Relaxed structures: P42/mnm MgF2(100) on Fm-3m CaO(100)

5 cells of MgF2(100) on 6 of CaO(100), with [012] along [01-3]; the film is strained by +0.2% and −0.9% in the plane and +0.5% along its normal. The learned potential PET-MAD placed the film on the substrate, for up to three pairs of terminations. DFT then relaxed up to 6 Å on each side of the interface, with the rest of the substrate held and the rest of the film rigid, and the same atoms of each slab alone.

The interface (48 Ca, 80 F, 40 Mg and 48 O atoms), relaxed in r2SCAN+rVV10:
216
Lattice="3.3892 6.7783 0 -6.7783 6.7783 0 0 0 51.2" pbc="T T F"
O -0.001 3.386 6.893
Ca -1.694 5.081 6.862
Ca 1.696 5.081 6.862
O -3.39 6.775 6.893
O -0.001 6.775 6.893
O 3.389 6.775 6.893
Ca -5.083 8.47 6.862
Ca -1.694 8.47 6.862
Ca 1.696 8.47 6.862
O -3.39 10.165 6.893
O -0.001 10.165 6.893
Ca -1.694 11.859 6.862
Ca -3.388 3.388 9.228
Ca 0.001 3.388 9.228
O -1.695 5.084 9.238
O 1.694 5.084 9.238
Ca -6.778 6.777 9.228
Ca -3.389 6.777 9.228
Ca 0.001 6.777 9.228
O -5.085 8.473 9.238
O -1.695 8.473 9.238
O 1.694 8.473 9.238
Ca -3.389 10.166 9.228
O -1.695 11.862 9.238
O 0 0 11.62
Ca -1.695 1.695 11.62
O -3.389 3.389 11.62
O 0 3.389 11.62
Ca -5.084 5.084 11.62
Ca -1.695 5.084 11.62
Ca 1.695 5.084 11.62
O -3.389 6.778 11.62
O 0 6.778 11.62
Ca -5.084 8.473 11.62
Ca -1.695 8.473 11.62
O -3.389 10.168 11.62
Ca 0 0 14.016
O -1.695 1.695 14.016
Ca -3.389 3.389 14.016
Ca 0 3.389 14.016
O -5.084 5.084 14.016
O -1.695 5.084 14.016
O 1.695 5.084 14.016
Ca -3.389 6.778 14.016
Ca 0 6.778 14.016
O -5.084 8.473 14.016
O -1.695 8.473 14.016
Ca -3.389 10.168 14.016
O 0 0 16.413
Ca -1.695 1.695 16.413
O -3.389 3.389 16.413
O 0 3.389 16.413
Ca -5.084 5.084 16.413
Ca -1.695 5.084 16.413
Ca 1.695 5.084 16.413
O -3.389 6.778 16.413
O 0 6.778 16.413
Ca -5.084 8.473 16.413
Ca -1.695 8.473 16.413
O -3.389 10.168 16.413
Ca 0 0 18.809
O -1.695 1.695 18.809
Ca -3.389 3.389 18.809
Ca 0 3.389 18.809
O -5.084 5.084 18.809
O -1.695 5.084 18.809
O 1.695 5.084 18.809
Ca -3.389 6.778 18.809
Ca 0 6.778 18.809
O -5.084 8.473 18.809
O -1.695 8.473 18.809
Ca -3.389 10.168 18.809
Ca -1.688 1.694 21.214
O -3.383 3.391 21.217
O -0.014 3.389 21.216
Ca -5.079 5.081 21.214
Ca -1.701 5.088 21.203
Ca 1.705 5.084 21.189
O -6.764 6.783 21.224
O -3.405 6.784 21.218
O 0.019 6.775 21.203
Ca -5.098 8.475 21.206
Ca -1.677 8.469 21.185
O -3.381 10.156 21.2
O 1.726 5.027 23.48
O -1.723 5.135 23.547
O -1.664 8.441 23.483
Ca -3.397 10.137 23.527
O -1.671 1.7 23.609
Ca -0.027 3.425 23.564
Ca -6.758 6.761 23.624
Ca -3.365 6.812 23.551
Ca 0.045 6.773 23.559
O -5.112 8.517 23.6
Ca -0.02 10.14 23.611
O -1.688 11.85 23.607
F 1.028 6.357 25.884
F -6.256 7.233 26.023
F -3.364 8.773 25.955
F -0.606 10.008 26.055
F -1.227 4.408 26.303
Mg -5.102 8.611 26.746
Mg 2.248 7.403 26.935
Mg -2.998 4.542 26.99
Mg -2.326 10.014 26.951
Mg -0.386 5.944 27.05
F -0.132 2.169 27.721
F -4.862 4.864 27.745
F -2.226 6.254 27.712
F -4.217 10.289 27.708
F 0.508 7.557 27.917
F -4.54 7.547 28.333
F 2.886 6.177 28.37
F -1.817 8.899 28.448
F -2.518 3.463 28.516
F 0.236 4.846 28.496
Mg -5.48 6.029 29.216
Mg -0.692 3.273 29.271
Mg 2.023 4.624 29.264
Mg -2.784 7.372 29.257
Mg -0.049 8.709 29.353
F -3.701 5.845 30.134
F -2.984 11.268 30.134
F -1.637 1.777 30.185
F 1.077 3.119 30.16
F -1.019 7.186 30.18
F -1.311 4.481 30.723
F 1.408 5.839 30.721
F -6.061 7.205 30.693
F -3.359 8.564 30.707
F -0.642 9.905 30.756
Mg -3.085 4.638 31.606
Mg -0.374 5.993 31.606
Mg 2.338 7.349 31.606
Mg -5.119 8.705 31.606
Mg -2.407 10.06 31.606
F -0.097 2.051 32.515
F -2.131 6.118 32.515
F 0.581 7.474 32.515
F -4.164 10.185 32.515
F -1.453 11.541 32.515
F -2.47 3.407 33.001
F 0.242 4.762 33.001
F 2.953 6.118 33.001
F -4.503 7.474 33.001
F -1.792 8.829 33.001
Mg -0.713 3.282 33.91
Mg 1.999 4.638 33.91
Mg -5.457 5.993 33.91
Mg -2.746 7.349 33.91
Mg -0.035 8.705 33.91
F -1.667 1.802 34.819
F 1.044 3.158 34.819
F -3.701 5.869 34.819
F -0.989 7.225 34.819
F -3.023 11.292 34.819
F -1.328 4.513 35.305
F 1.383 5.869 35.305
F -6.073 7.225 35.305
F -3.362 8.58 35.305
F -0.65 9.936 35.305
Mg -3.085 4.638 36.215
Mg -0.374 5.993 36.215
Mg 2.338 7.349 36.215
Mg -5.119 8.705 36.215
Mg -2.407 10.06 36.215
F -0.097 2.051 37.124
F -2.131 6.118 37.124
F 0.581 7.474 37.124
F -4.164 10.185 37.124
F -1.453 11.541 37.124
F -2.47 3.407 37.61
F 0.242 4.762 37.61
F 2.953 6.118 37.61
F -4.503 7.474 37.61
F -1.792 8.829 37.61
Mg -0.713 3.282 38.519
Mg 1.999 4.638 38.519
Mg -5.457 5.993 38.519
Mg -2.746 7.349 38.519
Mg -0.035 8.705 38.519
F -1.659 1.785 39.417
F 1.053 3.141 39.417
F -3.692 5.852 39.417
F -0.981 7.208 39.417
F -3.014 11.275 39.417
F -1.316 4.487 39.954
F 1.396 5.843 39.954
F -6.061 7.199 39.954
F -3.349 8.555 39.954
F -0.638 9.91 39.954
Mg -3.088 4.641 40.839
Mg -0.377 5.997 40.839
Mg 2.335 7.352 40.839
Mg -5.122 8.708 40.839
Mg -2.41 10.064 40.839
F -0.124 2.102 41.714
F -2.158 6.169 41.714
F 0.554 7.525 41.714
F -4.191 10.236 41.714
F -1.48 11.592 41.714
F -2.523 3.514 42.346
F 0.188 4.87 42.346
F 2.9 6.226 42.346
F -4.556 7.581 42.346
F -1.845 8.937 42.346
Mg -0.688 3.232 43.189
Mg 2.023 4.587 43.189
Mg -5.433 5.943 43.189
Mg -2.722 7.299 43.189
Mg -0.01 8.654 43.189
F -1.773 2.011 44.164
F 0.938 3.366 44.164
F -3.806 6.078 44.164
F -1.095 7.433 44.164
F -3.129 11.501 44.164

The strained slab of P42/mnm MgF2(100) alone (80 F and 40 Mg atoms), relaxed in r2SCAN+rVV10:
120
Lattice="3.3892 6.7783 0 -6.7783 6.7783 0 0 0 32" pbc="T T F"
F -1.4 4.687 6.918
F 1.311 6.043 6.918
F -6.145 7.399 6.918
F -3.434 8.754 6.918
F -0.722 10.11 6.918
Mg -3.036 4.57 7.872
Mg -0.325 5.926 7.872
Mg 2.386 7.282 7.872
Mg -5.07 8.637 7.872
Mg -2.358 9.993 7.872
F -0.127 2.142 8.712
F -2.161 6.209 8.712
F 0.55 7.565 8.712
F -4.194 10.276 8.712
F -1.483 11.632 8.712
F -2.474 3.446 9.353
F 0.237 4.802 9.353
F 2.949 6.158 9.353
F -4.508 7.513 9.353
F -1.796 8.869 9.353
Mg -0.692 3.271 10.214
Mg 2.02 4.626 10.214
Mg -5.437 5.982 10.214
Mg -2.725 7.338 10.214
Mg -0.014 8.693 10.214
F -1.631 1.76 11.104
F 1.08 3.116 11.104
F -3.665 5.827 11.104
F -0.953 7.183 11.104
F -2.987 11.25 11.104
F -1.294 4.476 11.648
F 1.417 5.831 11.648
F -6.039 7.187 11.648
F -3.327 8.543 11.648
F -0.616 9.898 11.648
Mg -3.061 4.62 12.543
Mg -0.349 5.976 12.543
Mg 2.362 7.331 12.543
Mg -5.094 8.687 12.543
Mg -2.383 10.043 12.543
F -0.073 2.033 13.452
F -2.106 6.1 13.452
F 0.605 7.456 13.452
F -4.14 10.167 13.452
F -1.428 11.523 13.452
F -2.445 3.389 13.938
F 0.266 4.745 13.938
F 2.978 6.1 13.938
F -4.479 7.456 13.938
F -1.767 8.812 13.938
Mg -0.688 3.264 14.848
Mg 2.023 4.62 14.848
Mg -5.433 5.976 14.848
Mg -2.722 7.331 14.848
Mg -0.01 8.687 14.848
F -1.643 1.784 15.757
F 1.069 3.14 15.757
F -3.676 5.851 15.757
F -0.965 7.207 15.757
F -2.998 11.274 15.757
F -1.304 4.495 16.243
F 1.408 5.851 16.243
F -6.049 7.207 16.243
F -3.337 8.562 16.243
F -0.626 9.918 16.243
Mg -3.061 4.62 17.152
Mg -0.349 5.976 17.152
Mg 2.362 7.331 17.152
Mg -5.094 8.687 17.152
Mg -2.383 10.043 17.152
F -0.073 2.033 18.062
F -2.106 6.1 18.062
F 0.605 7.456 18.062
F -4.14 10.167 18.062
F -1.428 11.523 18.062
F -2.445 3.389 18.547
F 0.266 4.745 18.547
F 2.978 6.1 18.547
F -4.479 7.456 18.547
F -1.767 8.812 18.547
Mg -0.688 3.264 19.457
Mg 2.023 4.62 19.457
Mg -5.433 5.976 19.457
Mg -2.722 7.331 19.457
Mg -0.01 8.687 19.457
F -1.634 1.767 20.355
F 1.077 3.123 20.355
F -3.668 5.834 20.355
F -0.957 7.19 20.355
F -2.99 11.257 20.355
F -1.291 4.47 20.892
F 1.42 5.825 20.892
F -6.036 7.181 20.892
F -3.325 8.537 20.892
F -0.613 9.892 20.892
Mg -3.064 4.623 21.777
Mg -0.352 5.979 21.777
Mg 2.359 7.334 21.777
Mg -5.097 8.69 21.777
Mg -2.386 10.046 21.777
F -0.1 2.084 22.651
F -2.134 6.151 22.651
F 0.578 7.507 22.651
F -4.167 10.218 22.651
F -1.456 11.574 22.651
F -2.498 3.496 23.284
F 0.213 4.852 23.284
F 2.924 6.208 23.284
F -4.532 7.563 23.284
F -1.821 8.919 23.284
Mg -0.664 3.214 24.126
Mg 2.047 4.57 24.126
Mg -5.409 5.925 24.126
Mg -2.697 7.281 24.126
Mg 0.014 8.637 24.126
F -1.749 1.993 25.101
F 0.963 3.349 25.101
F -3.782 6.06 25.101
F -1.071 7.416 25.101
F -3.104 11.483 25.101
